Relaxed structures: Na2CdSTe

In Na2CdSTe, one Cd atom in 9 was replaced by Al, Zn or Hg. All runs used one cell of 45 atoms, in which the atoms and the lattice relaxed.

Na2CdSTe (P3m1), relaxed in r2SCAN:
{"group": "P3m1", "cell": {"a": 4.594, "c": 7.213}, "sites": [["Cd", "1b", "1/3", "2/3", 0.7201], ["Na", "1a", 0, 0, 0.0017], ["Na", "1c", "2/3", "1/3", 0.2725], ["S", "1b", "1/3", "2/3", 0.0725], ["Te", "1a", 0, 0, 0.5601]]}

Na2CdSTe (P3m1), relaxed in r2SCAN+D4:
{"group": "P3m1", "cell": {"a": 4.579, "c": 7.155}, "sites": [["Cd", "1b", "1/3", "2/3", 0.7194], ["Na", "1a", 0, 0, 0.0027], ["Na", "1c", "2/3", "1/3", 0.2728], ["S", "1b", "1/3", "2/3", 0.0739], ["Te", "1a", 0, 0, 0.5581]]}

Al substituting for Cd in Na2CdSTe (P3m1), 1 in 9, relaxed in r2SCAN:
{"group": "R3m", "cell": {"a": 13.826, "c": 21.587}, "sites": [["Al", "3a", 0, 0, 0.3523], ["Cd", "3a", 0, 0, 0.0183], ["Cd", "3a", 0, 0, 0.6814], ["Cd", "18c", 0, 0.334, 0.0173], ["Na", "9b", 0.098, 0.549, 0.2037], ["Na", "9b", 0.1094, 0.2187, 0.8679], ["Na", "9b", 0.1098, 0.2196, 0.2026], ["Na", "9b", 0.2202, 0.4403, 0.1157], ["Na", "9b", 0.2207, 0.1103, 0.7755], ["Na", "9b", 0.2221, 0.4441, 0.778], ["S", "3a", 0, 0, 0.1362], ["S", "3a", 0, 0, 0.456], ["S", "3a", 0, 0, 0.7996], ["S", "18c", 0.0003, 0.3316, 0.8025], ["Te", "9b", 0.2076, 0.1038, 0.3026], ["Te", "9b", 0.2211, 0.1105, 0.9652], ["Te", "9b", 0.2219, 0.111, 0.6282]]}

Al substituting for Cd in Na2CdSTe (P3m1), 1 in 9, relaxed in PBEsol:
{"group": "R3m", "cell": {"a": 13.729, "c": 21.392}, "sites": [["Al", "3a", 0, 0, 0.352], ["Cd", "3a", 0, 0, 0.0184], ["Cd", "3a", 0, 0, 0.6819], ["Cd", "18c", 0.001, 0.3336, 0.3507], ["Na", "9b", 0.0996, 0.5498, 0.2034], ["Na", "9b", 0.1097, 0.2194, 0.8682], ["Na", "9b", 0.11, 0.2201, 0.2024], ["Na", "9b", 0.2201, 0.4402, 0.1151], ["Na", "9b", 0.2207, 0.1104, 0.7757], ["Na", "9b", 0.2221, 0.4442, 0.7779], ["S", "3a", 0, 0, 0.1366], ["S", "3a", 0, 0, 0.457], ["S", "3a", 0, 0, 0.8004], ["S", "18c", 0.0002, 0.3318, 0.8028], ["Te", "9b", 0.2088, 0.1044, 0.3019], ["Te", "9b", 0.2212, 0.1106, 0.965], ["Te", "9b", 0.2219, 0.1109, 0.6283]]}

Al substituting for Cd in Na2CdSTe (P3m1), 1 in 9, relaxed in r2SCAN+D4:
{"group": "R3m", "cell": {"a": 13.781, "c": 21.395}, "sites": [["Al", "3a", 0, 0, 0.3521], ["Cd", "3a", 0, 0, 0.0179], ["Cd", "3a", 0, 0, 0.6815], ["Cd", "18c", 0.0001, 0.3339, 0.017], ["Na", "9b", 0.0993, 0.5497, 0.2035], ["Na", "9b", 0.1098, 0.2195, 0.8682], ["Na", "9b", 0.1099, 0.2197, 0.2025], ["Na", "9b", 0.2201, 0.4403, 0.116], ["Na", "9b", 0.2207, 0.1104, 0.7761], ["Na", "9b", 0.2221, 0.4442, 0.7782], ["S", "3a", 0, 0, 0.1365], ["S", "3a", 0, 0, 0.4567], ["S", "3a", 0, 0, 0.8003], ["S", "18c", 0.0004, 0.3317, 0.803], ["Te", "9b", 0.2077, 0.1038, 0.302], ["Te", "9b", 0.2211, 0.1106, 0.9644], ["Te", "9b", 0.2219, 0.111, 0.6277]]}

Al substituting for Cd in Na2CdSTe (P3m1), 1 in 9, relaxed in HSE06:
{"group": "R3m", "cell": {"a": 13.879, "c": 21.66}, "sites": [["Al", "3a", 0, 0, 0.0195], ["Cd", "3a", 0, 0, 0.3475], ["Cd", "3a", 0, 0, 0.6847], ["Cd", "18c", 0.0002, 0.3341, 0.6837], ["Na", "9b", 0.0958, 0.5479, 0.8703], ["Na", "9b", 0.1089, 0.2178, 0.5336], ["Na", "9b", 0.1094, 0.2189, 0.8691], ["Na", "9b", 0.2204, 0.4407, 0.7833], ["Na", "9b", 0.2205, 0.1103, 0.4423], ["Na", "9b", 0.222, 0.4441, 0.4451], ["S", "3a", 0, 0, 0.1227], ["S", "3a", 0, 0, 0.4653], ["S", "3a", 0, 0, 0.802], ["S", "18c", 0.0003, 0.3315, 0.4683], ["Te", "9b", 0.2067, 0.1034, 0.9705], ["Te", "9b", 0.221, 0.1105, 0.6325], ["Te", "9b", 0.2221, 0.4443, 0.9624]]}

Zn substituting for Cd in Na2CdSTe (P3m1), 1 in 9, relaxed in r2SCAN:
{"group": "R3m", "cell": {"a": 13.735, "c": 21.591}, "sites": [["Cd", "3a", 0, 0, 0.0165], ["Cd", "3a", 0, 0, 0.6845], ["Cd", "18c", 0.0025, 0.3356, 0.0174], ["Na", "9b", 0.1091, 0.5545, 0.5357], ["Na", "9b", 0.1094, 0.5547, 0.2015], ["Na", "9b", 0.11, 0.22, 0.2019], ["Na", "9b", 0.2216, 0.1108, 0.778], ["Na", "9b", 0.2219, 0.4437, 0.1127], ["Na", "9b", 0.2222, 0.1111, 0.1101], ["S", "3a", 0, 0, 0.1342], ["S", "3a", 0, 0, 0.4636], ["S", "3a", 0, 0, 0.8021], ["S", "18c", 0, 0.334, 0.4687], ["Te", "9b", 0.2095, 0.1048, 0.3013], ["Te", "9b", 0.2218, 0.4436, 0.6305], ["Te", "9b", 0.2219, 0.111, 0.6303], ["Zn", "3a", 0, 0, 0.3566]]}

Zn substituting for Cd in Na2CdSTe (P3m1), 1 in 9, relaxed in PBEsol:
{"group": "R3m", "cell": {"a": 13.642, "c": 21.376}, "sites": [["Cd", "3a", 0, 0, 0.0163], ["Cd", "3a", 0, 0, 0.6847], ["Cd", "18c", 0.0025, 0.3356, 0.0173], ["Na", "9b", 0.1087, 0.5543, 0.5358], ["Na", "9b", 0.1099, 0.555, 0.2015], ["Na", "9b", 0.1102, 0.2203, 0.2017], ["Na", "9b", 0.2217, 0.1108, 0.778], ["Na", "9b", 0.2219, 0.4437, 0.1126], ["Na", "9b", 0.2222, 0.4444, 0.7766], ["S", "3a", 0, 0, 0.1345], ["S", "3a", 0, 0, 0.4645], ["S", "3a", 0, 0, 0.8029], ["S", "18c", 0.0006, 0.3334, 0.8025], ["Te", "9b", 0.2093, 0.1047, 0.3009], ["Te", "9b", 0.2218, 0.4435, 0.6301], ["Te", "9b", 0.2219, 0.111, 0.6301], ["Zn", "3a", 0, 0, 0.3567]]}

Zn substituting for Cd in Na2CdSTe (P3m1), 1 in 9, relaxed in r2SCAN+D4:
{"group": "R3m", "cell": {"a": 13.687, "c": 21.422}, "sites": [["Cd", "3a", 0, 0, 0.3512], ["Cd", "3a", 0, 0, 0.6829], ["Cd", "18c", 0.0024, 0.3355, 0.6839], ["Na", "9b", 0.1088, 0.5544, 0.2025], ["Na", "9b", 0.1098, 0.5549, 0.8682], ["Na", "9b", 0.1101, 0.2201, 0.8686], ["Na", "9b", 0.2217, 0.1108, 0.4451], ["Na", "9b", 0.2219, 0.4437, 0.7796], ["Na", "9b", 0.2222, 0.1111, 0.7771], ["S", "3a", 0, 0, 0.1306], ["S", "3a", 0, 0, 0.4694], ["S", "3a", 0, 0, 0.8013], ["S", "18c", 0.0007, 0.3334, 0.4692], ["Te", "9b", 0.2097, 0.1048, 0.9674], ["Te", "9b", 0.2218, 0.4436, 0.2965], ["Te", "9b", 0.2219, 0.1109, 0.2964], ["Zn", "3a", 0, 0, 0.0229]]}

Zn substituting for Cd in Na2CdSTe (P3m1), 1 in 9, relaxed in HSE06:
{"group": "R3m", "cell": {"a": 13.756, "c": 21.706}, "sites": [["Cd", "3a", 0, 0, 0.351], ["Cd", "3a", 0, 0, 0.6832], ["Cd", "18c", 0.0024, 0.3355, 0.6841], ["Na", "9b", 0.109, 0.5545, 0.8678], ["Na", "9b", 0.1096, 0.5548, 0.2016], ["Na", "9b", 0.1099, 0.2198, 0.8683], ["Na", "9b", 0.2217, 0.1108, 0.4449], ["Na", "9b", 0.2219, 0.4438, 0.7798], ["Na", "9b", 0.2222, 0.4444, 0.4439], ["S", "3a", 0, 0, 0.1303], ["S", "3a", 0, 0, 0.468], ["S", "3a", 0, 0, 0.8003], ["S", "18c", 0.0001, 0.334, 0.1347], ["Te", "9b", 0.2101, 0.105, 0.9686], ["Te", "9b", 0.2218, 0.4437, 0.298], ["Te", "9b", 0.2221, 0.111, 0.2977], ["Zn", "3a", 0, 0, 0.0233]]}

Hg substituting for Cd in Na2CdSTe (P3m1), 1 in 9, relaxed in r2SCAN:
{"group": "R3m", "cell": {"a": 13.776, "c": 21.666}, "sites": [["Cd", "3a", 0, 0, 0.018], ["Cd", "3a", 0, 0, 0.6841], ["Cd", "18c", 0.0004, 0.3334, 0.0178], ["Hg", "3a", 0, 0, 0.3535], ["Na", "9b", 0.1095, 0.5547, 0.2025], ["Na", "9b", 0.1106, 0.2212, 0.8681], ["Na", "9b", 0.111, 0.5555, 0.8685], ["Na", "9b", 0.221, 0.1105, 0.4446], ["Na", "9b", 0.2221, 0.4443, 0.4445], ["Na", "9b", 0.2222, 0.4443, 0.7783], ["S", "3a", 0, 0, 0.1352], ["S", "3a", 0, 0, 0.4719], ["S", "3a", 0, 0, 0.8016], ["S", "18c", 0.0002, 0.3335, 0.1351], ["Te", "9b", 0.222, 0.111, 0.9645], ["Te", "9b", 0.2221, 0.4442, 0.2978], ["Te", "9b", 0.2222, 0.4444, 0.9642]]}

Hg substituting for Cd in Na2CdSTe (P3m1), 1 in 9, relaxed in PBEsol:
{"group": "R3m", "cell": {"a": 13.685, "c": 21.432}, "sites": [["Cd", "3a", 0, 0, 0.018], ["Cd", "3a", 0, 0, 0.6841], ["Cd", "18c", 0.0003, 0.3334, 0.0177], ["Hg", "3a", 0, 0, 0.3531], ["Na", "9b", 0.1096, 0.5548, 0.2024], ["Na", "9b", 0.1107, 0.2213, 0.8681], ["Na", "9b", 0.111, 0.5555, 0.8684], ["Na", "9b", 0.2211, 0.1106, 0.4446], ["Na", "9b", 0.2222, 0.4443, 0.4444], ["Na", "9b", 0.2222, 0.4443, 0.7782], ["S", "3a", 0, 0, 0.1358], ["S", "3a", 0, 0, 0.4723], ["S", "3a", 0, 0, 0.8021], ["S", "18c", 0.0002, 0.3335, 0.1357], ["Te", "9b", 0.222, 0.111, 0.9642], ["Te", "9b", 0.2221, 0.4442, 0.2974], ["Te", "9b", 0.2222, 0.4444, 0.964]]}

Hg substituting for Cd in Na2CdSTe (P3m1), 1 in 9, relaxed in r2SCAN+D4:
{"group": "R3m", "cell": {"a": 13.729, "c": 21.492}, "sites": [["Cd", "3a", 0, 0, 0.3506], ["Cd", "3a", 0, 0, 0.6845], ["Cd", "18c", 0.0004, 0.3334, 0.6842], ["Hg", "3a", 0, 0, 0.02], ["Na", "9b", 0.1095, 0.5547, 0.8692], ["Na", "9b", 0.1106, 0.2213, 0.5349], ["Na", "9b", 0.111, 0.5555, 0.5352], ["Na", "9b", 0.221, 0.1105, 0.1115], ["Na", "9b", 0.2221, 0.4443, 0.1114], ["Na", "9b", 0.2222, 0.4443, 0.4453], ["S", "3a", 0, 0, 0.1391], ["S", "3a", 0, 0, 0.4687], ["S", "3a", 0, 0, 0.8024], ["S", "18c", 0.0002, 0.3335, 0.8023], ["Te", "9b", 0.222, 0.111, 0.6306], ["Te", "9b", 0.2221, 0.4442, 0.9638], ["Te", "9b", 0.2222, 0.1111, 0.9636]]}

Hg substituting for Cd in Na2CdSTe (P3m1), 1 in 9, relaxed in HSE06:
{"group": "R3m", "cell": {"a": 13.795, "c": 21.773}, "sites": [["Cd", "3a", 0, 0, 0.3508], ["Cd", "3a", 0, 0, 0.6846], ["Cd", "18c", 0.0004, 0.3335, 0.6845], ["Hg", "3a", 0, 0, 0.0198], ["Na", "9b", 0.1095, 0.5548, 0.8686], ["Na", "9b", 0.1107, 0.2214, 0.5343], ["Na", "9b", 0.1111, 0.2222, 0.868], ["Na", "9b", 0.2213, 0.1107, 0.1117], ["Na", "9b", 0.2222, 0.4443, 0.1115], ["Na", "9b", 0.2222, 0.4444, 0.4452], ["S", "3a", 0, 0, 0.1373], ["S", "3a", 0, 0, 0.4676], ["S", "3a", 0, 0, 0.8012], ["S", "18c", 0, 0.3332, 0.1345], ["Te", "9b", 0.2218, 0.1109, 0.9653], ["Te", "9b", 0.2221, 0.111, 0.6319], ["Te", "9b", 0.2221, 0.4442, 0.9652]]}
